Relaxed structures: I4/mcm Hf2Si(101) on C2/m Sr2Ru3O10(100)

4 cells of Hf2Si(101) on 3 of Sr2Ru3O10(100), with [010] along [001]; the film is strained by +0.1% and −0.4% in the plane and +0.2% along its normal. The learned potential PET-MAD placed the film on the substrate, for up to three pairs of terminations. DFT then relaxed up to 6 Å on each side of the interface, with the rest of the substrate held and the rest of the film rigid, and the same atoms of each slab alone.

The strained slab of I4/mcm Hf2Si(101) alone (48 Hf and 24 Si atoms), relaxed in r2SCAN+rVV10:
72
Lattice="0 6.5412 0 -16.5853 0 0 0 0 24" pbc="T T F"
Hf -10.807 2.249 6.691
Hf -2.514 2.249 6.691
Hf -14.953 5.52 6.691
Hf -6.66 5.52 6.691
Si -16.516 1.238 6.855
Si -8.223 1.239 6.855
Si -12.37 4.509 6.854
Si -4.077 4.509 6.854
Hf -14.005 2.311 7.385
Hf -5.712 2.311 7.385
Hf -9.859 5.582 7.385
Hf -1.566 5.582 7.385
Hf -12.357 0.242 8.541
Hf -4.064 0.242 8.541
Hf -16.503 3.513 8.541
Hf -8.21 3.513 8.541
Si -9.788 1.248 8.971
Si -1.495 1.248 8.971
Si -13.934 4.519 8.971
Si -5.642 4.519 8.971
Hf -15.524 0.221 9.314
Hf -7.231 0.221 9.314
Hf -11.378 3.492 9.314
Hf -3.085 3.492 9.314
Hf -13.961 2.292 10.616
Hf -5.668 2.292 10.616
Hf -9.814 5.562 10.615
Hf -1.522 5.562 10.616
Si -11.403 1.258 10.976
Si -3.111 1.258 10.976
Si -15.55 4.528 10.976
Si -7.257 4.528 10.976
Hf -8.87 2.295 11.366
Hf -0.577 2.295 11.366
Hf -13.016 5.566 11.366
Hf -4.723 5.566 11.366
Hf -15.559 0.245 12.619
Hf -7.266 0.245 12.619
Hf -11.413 3.515 12.619
Hf -3.12 3.515 12.619
Si -13.006 1.27 13.02
Si -4.714 1.27 13.02
Si -8.86 4.54 13.02
Si -0.567 4.54 13.02
Hf -10.453 0.243 13.39
Hf -2.161 0.243 13.39
Hf -14.6 3.514 13.39
Hf -6.307 3.514 13.39
Hf -8.879 2.306 14.679
Hf -0.586 2.306 14.679
Hf -13.025 5.576 14.679
Hf -4.733 5.576 14.679
Si -14.61 1.278 15.02
Si -6.318 1.278 15.02
Si -10.464 4.549 15.02
Si -2.171 4.549 15.02
Hf -12.051 2.299 15.455
Hf -3.758 2.299 15.455
Hf -16.197 5.57 15.455
Hf -7.905 5.57 15.455
Hf -10.383 0.235 16.614
Hf -2.091 0.235 16.614
Hf -14.53 3.505 16.614
Hf -6.237 3.505 16.614
Si -16.191 1.332 17.168
Si -7.899 1.332 17.168
Si -12.045 4.603 17.168
Si -3.752 4.603 17.168
Hf -13.676 0.214 17.312
Hf -5.383 0.214 17.312
Hf -9.529 3.485 17.312
Hf -1.237 3.485 17.312
